Relaxed crystal structures

YPtGe (Pnma), relaxed in PBE:
{"group": "Pnma", "cell": {"a": 7.052, "b": 4.38, "c": 7.642}, "sites": [["Y", "4c", 0.0025, 0.25, 0.2038], ["Pt", "4c", 0.2959, 0.25, 0.9162], ["Ge", "4c", 0.1898, 0.25, 0.5889]]}

ScPtGe (P-6m2), relaxed in r2SCAN:
{"group": "P-6m2", "cell": {"a": 4.301, "c": 6.479}, "sites": [["Sc", "1a", 0, 0, 0], ["Sc", "1b", 0, 0, 0.5], ["Pt", "2h", "1/3", "2/3", 0.2367], ["Ge", "2i", "2/3", "1/3", 0.2811]]}

GdPtGe (P-6m2), relaxed in r2SCAN:
{"group": "P-6m2", "cell": {"a": 4.375, "c": 7.345}, "sites": [["Gd", "1a", 0, 0, 0], ["Gd", "1b", 0, 0, 0.5], ["Pt", "2h", "1/3", "2/3", 0.2359], ["Ge", "2i", "2/3", "1/3", 0.2684]]}

YPtGe (P-62m), relaxed in r2SCAN:
{"group": "P-62m", "cell": {"a": 6.866, "c": 4.185}, "sites": [["Y", "3g", 0.5778, 0, 0.5], ["Pt", "3f", 0.2448, 0, 0], ["Ge", "2c", "1/3", "2/3", 0], ["Ge", "1b", 0, 0, 0.5]]}
